Relaxed structures: P63/mmc Ti2AlN(0001) on I41/amd Mo2N(100)

9 cells of Ti2AlN(0001) on 2 of Mo2N(100), with [2-1-10] along [010]; the film is strained by +2.4% and −4.7% in the plane and +0.8% along its normal. The learned potential PET-MAD placed the film on the substrate, for up to three pairs of terminations. DFT then relaxed up to 6 Å on each side of the interface, with the rest of the substrate held and the rest of the film rigid, and the same atoms of each slab alone.

The interface (18 Al, 48 Mo, 42 N and 36 Ti atoms), relaxed in r2SCAN+rVV10:
144
Lattice="-8.5105 0 0 -4.2552 -7.9133 0 0 0 38.4" pbc="T T F"
N -10.639 -7.761 6.931
N -6.383 -7.761 6.931
N -8.511 -2.146 6.93
N -4.256 -2.146 6.93
Mo -6.382 -1.94 7.221
Mo -2.127 -1.94 7.221
Mo -8.512 -0.049 7.225
Mo -4.257 -0.049 7.225
Mo -10.639 -5.778 7.33
Mo -6.383 -5.778 7.33
Mo -8.508 -4.122 7.329
Mo -4.253 -4.122 7.329
Mo -8.514 -1.908 9.183
Mo -4.259 -1.908 9.183
Mo -6.379 -0.078 9.179
Mo -2.124 -0.078 9.179
Mo -8.51 -6.163 9.321
Mo -4.255 -6.163 9.321
N -10.639 -5.869 9.315
N -6.384 -5.869 9.315
N -8.51 -4.031 9.314
N -4.255 -4.031 9.314
Mo -6.38 -3.735 9.318
Mo -2.125 -3.735 9.318
N -8.517 -1.959 11.331
N -4.261 -1.959 11.331
N -6.385 -0.022 11.33
N -2.13 -0.022 11.33
Mo -8.508 -7.783 11.423
Mo -4.253 -7.783 11.423
Mo -10.639 -5.835 11.417
Mo -6.384 -5.835 11.417
Mo -8.509 -4.058 11.419
Mo -4.254 -4.058 11.419
Mo -6.384 -2.108 11.423
Mo -2.128 -2.108 11.423
Mo -8.52 -6.07 13.465
Mo -4.247 -6.019 13.525
N -4.261 -3.928 13.536
Mo -2.143 -3.866 13.505
Mo -6.381 -3.843 13.52
Mo -8.517 -1.911 13.463
Mo -4.267 -1.861 13.499
Mo -6.403 -0.126 13.473
Mo -2.128 -0.085 13.493
N -10.638 -5.966 13.554
N -6.386 -5.928 13.55
N -8.517 -3.976 13.571
Mo -4.264 -7.821 15.536
N -10.647 -7.906 15.587
Mo -8.51 -7.753 15.575
Mo -6.397 -2.089 15.634
N -8.525 -2.008 15.639
N -4.262 -1.92 15.635
N -2.12 -0.056 15.636
Mo -6.327 -5.885 15.67
Mo -10.672 -5.807 15.703
Mo -8.483 -4.088 15.655
Mo -4.297 -3.985 15.672
Mo -2.113 -2.157 15.682
Mo -10.774 -7.803 17.622
Mo -8.44 -6.056 17.728
Mo -4.257 -5.995 17.685
Mo -2.175 -4.018 17.698
Mo -6.423 -3.938 17.699
Mo -8.503 -2.188 17.698
Mo -4.21 -1.727 17.739
N -4.288 -3.839 17.819
Mo -2.04 -0.195 17.767
N -6.355 -6.006 17.88
N -8.769 -4.102 18.768
N -9.908 -6.789 19.046
Ti -4.447 -3.376 19.949
Ti -5.956 -5.969 19.994
Ti -11.505 -5.974 20.097
Ti -5.822 -0.668 20.128
Ti -8.717 -0.591 20.067
Ti -7.324 -3.281 20.166
Ti -10.092 -3.213 20.166
Ti -3.062 -0.656 20.179
Ti -8.772 -5.868 20.297
N -11.534 -7.669 21.307
N -5.887 -7.659 21.328
N -7.279 -5.001 21.345
N -4.473 -5.04 21.255
N -5.852 -2.425 21.267
N -3.064 -2.401 21.294
N -8.719 -7.668 21.383
N -10.155 -4.984 21.379
N -8.707 -2.357 21.359
Ti -4.467 -6.77 22.444
Ti -10.155 -6.786 22.537
Ti -7.288 -6.773 22.506
Ti -8.715 -4.114 22.542
Ti -5.857 -4.141 22.457
Ti -3.072 -4.128 22.468
Ti -7.283 -1.495 22.474
Ti -4.469 -1.528 22.481
Ti -1.623 -1.493 22.497
Al -11.56 -5.841 24.737
Al -8.723 -5.841 24.737
Al -5.887 -5.841 24.737
Al -10.142 -3.204 24.737
Al -7.305 -3.204 24.737
Al -4.468 -3.204 24.737
Al -8.723 -0.566 24.737
Al -5.887 -0.566 24.737
Al -3.05 -0.566 24.737
Ti -10.139 -6.745 26.954
Ti -7.302 -6.745 26.954
Ti -4.465 -6.745 26.954
Ti -8.721 -4.107 26.954
Ti -5.884 -4.107 26.954
Ti -3.047 -4.107 26.954
Ti -7.302 -1.47 26.954
Ti -4.465 -1.47 26.954
Ti -1.629 -1.47 26.954
N -11.557 -7.636 28.13
N -8.721 -7.636 28.13
N -5.884 -7.636 28.13
N -10.139 -4.998 28.13
N -7.302 -4.998 28.13
N -4.465 -4.998 28.13
N -8.721 -2.36 28.13
N -5.884 -2.36 28.13
N -3.047 -2.36 28.13
Ti -11.556 -5.89 29.306
Ti -8.719 -5.89 29.306
Ti -5.882 -5.89 29.306
Ti -10.137 -3.252 29.306
Ti -7.3 -3.252 29.306
Ti -4.464 -3.252 29.306
Ti -8.719 -0.615 29.306
Ti -5.882 -0.615 29.306
Ti -3.045 -0.615 29.306
Al -10.131 -6.81 31.547
Al -7.295 -6.81 31.547
Al -4.458 -6.81 31.547
Al -8.713 -4.173 31.547
Al -5.876 -4.173 31.547
Al -3.039 -4.173 31.547
Al -7.295 -1.535 31.547
Al -4.458 -1.535 31.547
Al -1.621 -1.535 31.547

The strained slab of P63/mmc Ti2AlN(0001) alone (18 Al, 18 N and 36 Ti atoms), relaxed in r2SCAN+rVV10:
72
Lattice="-8.5105 0 0 -4.2552 -7.9133 0 0 0 25.6" pbc="T T F"
Ti -11.512 -5.805 7.107
Ti -8.675 -5.805 7.107
Ti -5.838 -5.805 7.107
Ti -10.093 -3.167 7.107
Ti -7.256 -3.167 7.107
Ti -4.42 -3.167 7.107
Ti -8.675 -0.529 7.107
Ti -5.838 -0.529 7.107
Ti -3.001 -0.529 7.107
N -11.505 -7.553 8.254
N -8.669 -7.553 8.254
N -5.832 -7.553 8.254
N -10.087 -4.915 8.254
N -7.25 -4.915 8.254
N -4.413 -4.915 8.254
N -8.669 -2.277 8.254
N -5.832 -2.277 8.254
N -2.995 -2.277 8.254
Ti -10.085 -6.668 9.43
Ti -7.248 -6.668 9.43
Ti -4.411 -6.668 9.43
Ti -8.666 -4.031 9.43
Ti -5.829 -4.031 9.43
Ti -2.993 -4.031 9.43
Ti -7.248 -1.393 9.43
Ti -4.411 -1.393 9.43
Ti -1.574 -1.393 9.43
Al -11.511 -5.746 11.679
Al -8.675 -5.746 11.679
Al -5.838 -5.746 11.679
Al -10.093 -3.108 11.679
Al -7.256 -3.108 11.679
Al -4.419 -3.108 11.679
Al -8.675 -0.47 11.679
Al -5.838 -0.47 11.679
Al -3.001 -0.47 11.679
Ti -10.09 -6.65 13.896
Ti -7.253 -6.65 13.896
Ti -4.417 -6.65 13.896
Ti -8.672 -4.012 13.896
Ti -5.835 -4.012 13.896
Ti -2.998 -4.012 13.896
Ti -7.253 -1.374 13.896
Ti -4.417 -1.374 13.896
Ti -1.58 -1.374 13.896
N -11.509 -7.54 15.072
N -8.672 -7.54 15.072
N -5.835 -7.54 15.072
N -10.09 -4.902 15.072
N -7.253 -4.902 15.072
N -4.417 -4.902 15.072
N -8.672 -2.265 15.072
N -5.835 -2.265 15.072
N -2.998 -2.265 15.072
Ti -11.507 -5.794 16.248
Ti -8.67 -5.794 16.248
Ti -5.833 -5.794 16.248
Ti -10.088 -3.157 16.248
Ti -7.252 -3.157 16.248
Ti -4.415 -3.157 16.248
Ti -8.67 -0.519 16.248
Ti -5.833 -0.519 16.248
Ti -2.996 -0.519 16.248
Al -10.082 -6.715 18.489
Al -7.246 -6.715 18.489
Al -4.409 -6.715 18.489
Al -8.664 -4.077 18.489
Al -5.827 -4.077 18.489
Al -2.99 -4.077 18.489
Al -7.246 -1.439 18.489
Al -4.409 -1.439 18.489
Al -1.572 -1.439 18.489
